Relaxed surfaces of B2BeSiP4 (I-4)

Miller indices refer to the conventional cell with roughly a = 4.8 Å, c = 9.6 Å. A slab's termination, or an adsorbate's site, needn't be the most stable one. Unless it was free, the lattice is the bulk crystal's, which may come from another functional.

A (110) slab (6 B, 3 Be, 12 P and 3 Si atoms), relaxed in r2SCAN with the first 8 atoms held:
24
Lattice="5.8764 0 0 -1.8812 5.5672 0 0 0 22.5197" pbc="T T F"
P 2.84 1.996 10.286
B 2.938 0 10.371
Si -0.941 2.784 10.371
P -0.865 5.021 10.457
P 2.117 4.911 11.936
B 0 0 12.085
Be 1.998 2.784 12.085
P 0.02 1.989 12.233
P -1.061 4.76 6.572
P 2.956 2.308 6.937
Si 2.665 0.121 7.271
B 4.744 3.015 7.335
P 0.108 2.118 8.482
Be -1.832 5.541 8.595
B 1.962 2.783 8.664
P 2.046 4.757 8.804
P -1.015 4.764 13.69
B 4.924 2.785 13.799
P 3.042 2.2 13.891
Si 1.084 5.53 13.868
B 1.776 2.981 15.075
Be 5.659 0.114 15.212
P 0.064 2.193 15.402
P 1.947 4.773 15.752

A (100) slab (10 B, 5 Be, 20 P and 5 Si atoms), relaxed in r2SCAN:
40
Lattice="4.8454 0 0 0 9.5485 0 0 0 25.9233" pbc="T T F"
P 1.654 8.74 6.894
P 3.359 0.768 7.133
Si 2.694 7.025 8.078
B 0.13 9.432 8.132
Be 4.258 5.337 8.294
B 2.623 1.947 8.424
P 1.128 1.145 9.211
P 3.407 3.585 9.193
P 1.149 5.988 9.424
P 3.883 8.369 9.422
B 2.363 4.765 10.478
Be 2.469 9.541 10.539
Si 4.82 2.458 10.554
B 0.037 7.17 10.584
P 3.667 5.912 11.559
P 1.067 8.417 11.729
P 1.373 3.663 11.796
P 3.579 1.186 11.913
B 0 0.037 12.962
B 2.423 2.413 12.962
Be 0 4.796 12.962
Si 2.423 7.152 12.962
P 1.266 1.186 14.011
P 3.473 3.663 14.128
P 3.779 8.417 14.194
P 1.178 5.912 14.365
B 4.809 7.17 15.34
Si 0.025 2.458 15.369
B 2.482 4.765 15.446
Be 2.377 9.541 15.384
P 3.696 5.988 16.5
P 0.963 8.369 16.502
P 3.717 1.145 16.713
P 1.438 3.585 16.73
B 2.223 1.947 17.499
Be 0.587 5.337 17.63
Si 2.151 7.025 17.846
B 4.715 9.432 17.791
P 1.486 0.768 18.79
P 3.191 8.74 19.029

A (102) slab (12 B, 6 Be, 24 P and 6 Si atoms), relaxed in r2SCAN with the first 16 atoms held:
48
Lattice="4.8454 0 0 0 13.6046 0 0 0 22.4544" pbc="T T F"
P 1.256 0.058 10.261
B 2.423 1.675 10.413
B 2.423 5.077 10.413
Si 2.423 8.478 10.413
P 1.046 10.245 10.417
Be 2.423 11.879 10.413
P 1.377 3.379 10.48
P 1.166 6.624 10.493
P 3.679 5.134 11.961
P 3.468 1.717 12.117
Be 0 3.351 12.113
B 0 6.752 12.113
B 0 10.153 12.113
Si 0 13.554 12.113
P 3.8 8.456 12.18
P 3.589 11.701 12.194
P 1.207 3.611 6.745
P 0.944 0.059 6.887
P 1.327 6.845 6.866
P 1.088 10.003 7.014
Be 2.146 1.774 7.277
B 2.116 5.198 7.409
Si 2.132 11.91 7.375
B 2.168 8.447 7.459
Si 0.054 3.403 8.634
P 3.71 8.566 8.572
B 0.011 -0.001 8.712
P 3.505 5.182 8.737
Be 0.03 6.797 8.657
B 4.81 10.206 8.721
P 3.619 1.556 8.763
P 3.827 11.907 8.755
P 1.276 10.215 13.687
B 2.409 1.592 13.829
P 1.1 6.801 13.801
B 2.427 11.841 13.818
P 1.216 3.16 13.888
Si 2.446 5.015 13.851
Be 2.467 8.452 13.87
P 1.367 13.519 13.911
B 4.577 3.313 15.023
B 4.575 6.663 15.114
Si 4.49 10.065 15.21
Be 4.578 13.516 15.236
P 3.577 1.741 15.445
P 3.779 4.99 15.652
P 3.311 11.831 15.664
P 3.616 8.162 15.828

A (001) slab (12 B, 6 Be, 24 P and 6 Si atoms), relaxed in r2SCAN with the first 16 atoms held:
48
Lattice="6.8524 0 0 0 6.8524 0 0 0 26.8991" pbc="T T F"
B 0 0 11.634
Be 3.426 0 11.634
Be 0 3.426 11.634
B 3.426 3.426 11.634
P 1.628 0.149 12.778
P 1.798 3.277 12.778
P 5.054 3.575 12.778
P 5.225 6.703 12.778
B 1.713 1.713 14.021
Si 5.139 1.713 14.021
Si 1.713 5.139 14.021
B 5.139 5.139 14.021
P 3.277 1.628 15.265
P 0.149 1.798 15.265
P 6.703 5.054 15.265
P 3.575 5.225 15.265
Be 0.034 0.845 7.245
Be 3.392 2.581 7.245
B 3.31 0.713 7.393
B 0.116 2.713 7.393
P 1.68 3.608 7.92
P 1.746 6.671 7.92
P 5.017 0.17 8.008
P 5.262 3.256 8.008
Si 1.713 1.713 9.19
B 1.713 5.139 9.191
Si 5.139 5.139 9.219
B 5.139 1.713 9.343
P 6.723 1.638 10.525
P 3.556 1.789 10.525
P 3.275 5.06 10.457
P 0.151 5.218 10.457
B 3.427 0 16.377
B -0.001 3.426 16.377
Be 6.852 0 16.456
Be 3.427 3.427 16.456
P 4.995 0.144 17.551
P 5.284 3.282 17.551
P 1.569 3.57 17.55
P 1.857 6.709 17.55
Si 1.713 1.713 18.836
B 5.139 1.713 18.76
B 1.713 5.139 18.759
Si 5.139 5.139 18.836
P 6.705 1.13 19.979
P 3.574 2.296 19.979
P 3.279 4.557 19.979
P 0.148 5.722 19.979

A (211) slab (10 B, 5 Be, 20 P and 5 Si atoms), relaxed in r2SCAN with the first 15 atoms held:
40
Lattice="5.8764 0 0 -0.1164 9.0263 0 0 0 24.1442" pbc="T T F"
P 2.897 5.038 10.158
B 3.879 1.275 10.558
P 2.001 1.825 10.945
Si 2.822 7.076 11.086
P 0.726 7.772 11.464
Be 1.881 3.85 11.615
P 5.78 4.641 11.778
B 0.941 0.624 12.143
P 4.895 1.162 12.271
B 5.76 6.425 12.671
P 3.882 6.975 13.058
Si 4.819 3.2 13.2
P 2.724 3.896 13.577
Be 3.762 9.001 13.728
P 1.901 0.766 13.892
P 2.628 6.519 7.21
Si 4.383 5.218 7.346
P 1.738 3.361 7.414
Be 3.759 3.109 7.574
P 0.886 8.969 7.836
B 2.516 8.164 8.263
B 1.856 5.076 8.438
Si 1.016 1.899 8.911
P 0.031 5.744 8.852
P 4.769 2.578 9.344
Be -0.067 7.765 9.447
P 3.808 8.535 9.654
B 4.815 4.492 10.034
B 2.846 5.75 14.289
P 0.939 6.295 14.412
B 1.858 2.51 14.81
P -0.026 3.109 15.235
Si 1.001 8.341 15.323
Be 5.471 5.192 15.619
P 4.819 8.977 15.696
B 4.617 1.773 15.903
P 3.567 5.894 16.178
B 3.54 7.809 16.393
P 2.866 2.054 16.542
P 2.173 8.913 17.134

A (116) slab (16 B, 8 Be, 32 P and 8 Si atoms), relaxed in r2SCAN with the first 27 atoms held:
64
Lattice="6.8524 0 0 0 11.3332 0 0 0 24.2921" pbc="T T F"
P 3.575 6.135 10.026
P 5.054 0.568 10.09
P 6.703 5.981 10.098
P 1.798 0.298 10.215
Be 0 0.915 11.19
B 3.426 0.915 11.19
Si 1.713 6.582 11.19
B 5.139 6.582 11.19
P 3.277 2.873 11.541
P 0.149 3.028 11.47
P 1.628 8.794 11.533
P 5.225 8.524 11.659
B 1.713 3.474 12.633
Si 5.139 3.474 12.633
B 0 9.141 12.633
Be 3.426 9.141 12.633
P 3.575 11.254 12.913
P 5.054 5.687 12.977
P 6.703 11.099 12.985
P 1.798 5.417 13.102
Si 1.713 0.367 14.077
B 5.139 0.367 14.077
Be 0 6.034 14.077
B 3.426 6.034 14.077
P 1.628 2.58 14.42
P 3.277 7.992 14.428
P 0.149 8.146 14.356
P 3.577 1.103 7.012
P 5.018 6.86 7.043
P 6.689 0.924 7.141
P 1.851 6.616 7.126
Si 5.925 4.921 7.206
Be 2.655 10.558 7.22
B 1.1 4.967 7.365
B 0.685 10.637 7.401
Si 1.742 1.449 8.189
Be 0.024 7.096 8.185
B 5.099 1.428 8.265
B 3.435 7.049 8.253
P 3.288 9.038 8.605
P 0.18 9.239 8.602
P 5.214 3.397 8.726
P 1.608 3.689 8.717
Be 3.438 4.035 9.727
Si 5.131 9.69 9.712
B 6.823 4 9.797
B 1.751 9.659 9.775
P 5.236 2.305 14.594
B 1.681 8.549 15.483
B 0.064 2.809 15.554
Be 3.435 2.914 15.588
Si 5.146 8.612 15.558
P 3.647 5.082 15.843
P 6.826 4.735 15.933
P 4.973 10.844 15.92
P 1.692 10.439 15.994
B 5.363 5.752 16.483
B 3.228 0.066 16.558
Be 6.835 0.09 16.727
Si 1.738 5.67 16.89
P 2.821 1.723 17.272
P 0.572 1.949 17.336
P 1.147 7.731 17.336
P 5.727 7.388 17.388

A (112) slab (8 B, 4 Be, 16 P and 4 Si atoms), relaxed in r2SCAN with the first 16 atoms held:
32
Lattice="5.8764 0 0 0 6.8524 0 0 0 22.8651" pbc="T T F"
P 1.978 3.277 9.644
P 5.034 5.225 9.65
P 1.878 0.149 9.782
P 4.86 1.628 9.892
B 0 0 10.438
B 2.938 1.713 10.438
Be 0 3.426 10.438
Si 2.938 5.139 10.438
P 3.036 1.798 12.434
P 5.857 6.703 12.427
P 5.757 3.575 12.566
P 2.863 5.054 12.676
Be 3.879 0 13.221
Si 0.941 1.713 13.221
B 3.879 3.426 13.221
B 0.941 5.139 13.221
P 4.212 6.667 6.666
P 3.975 3.576 6.913
P 1.265 1.774 7.298
P 1.074 5.075 7.352
Be 2.244 6.799 7.433
Si 4.928 1.673 7.632
B 2.126 3.468 7.621
B 5.011 5.128 7.654
P 3.93 3.25 15.221
P 0.954 5.196 15.226
P 0.819 1.567 15.537
P 3.758 6.83 15.527
B 4.771 1.553 15.551
Be 1.898 3.371 15.648
B 1.875 6.831 15.594
Si 4.88 4.997 16.452

A (114) slab (12 B, 6 Be, 24 P and 6 Si atoms), relaxed in r2SCAN with the first 16 atoms held:
48
Lattice="6.8524 0 0 3.4262 8.3516 0 0 0 24.5444" pbc="T T F"
P 5.054 2.116 10.777
B 5.139 8.229 10.821
Si 8.565 8.229 10.821
P 1.798 1.871 10.947
P 7.001 4.777 11.711
B 3.426 2.647 11.801
Be 6.852 2.647 11.801
P 3.277 4.637 11.809
P 5.054 7.656 12.736
Si 5.139 5.418 12.78
B 8.565 5.418 12.78
P 8.651 7.412 12.906
P 3.575 1.966 13.67
P 6.703 1.826 13.767
B 3.426 8.188 13.759
Be 6.852 8.188 13.759
P 5.002 7.796 6.694
P 8.713 7.586 6.807
Si 5.933 5.93 7.188
B 7.956 6.012 7.329
P 6.715 1.886 7.751
Be 6.871 8.209 7.763
B 3.437 8.222 7.857
P 3.578 1.96 7.995
Si 1.64 2.689 8.789
B 5.21 2.67 8.802
P 5.232 4.675 8.942
P 8.469 4.959 8.869
P 3.571 7.581 9.738
Be 3.447 5.46 9.821
B 6.833 5.442 9.9
P 6.697 7.445 9.876
Si 1.704 2.626 14.735
B 5.158 2.633 14.698
P 8.534 4.859 14.663
P 5.283 4.619 14.9
P 3.546 7.503 15.646
B 6.964 5.326 15.738
Be 3.474 5.367 15.741
P 6.852 7.317 15.83
B 5.251 8.202 16.209
P 5.01 2.049 16.637
P 1.743 1.66 16.837
Si 8.64 8.162 17.001
B 3.285 2.734 17.173
Be 6.851 2.774 17.337
P 2.862 4.477 17.603
P 7.475 4.702 17.611
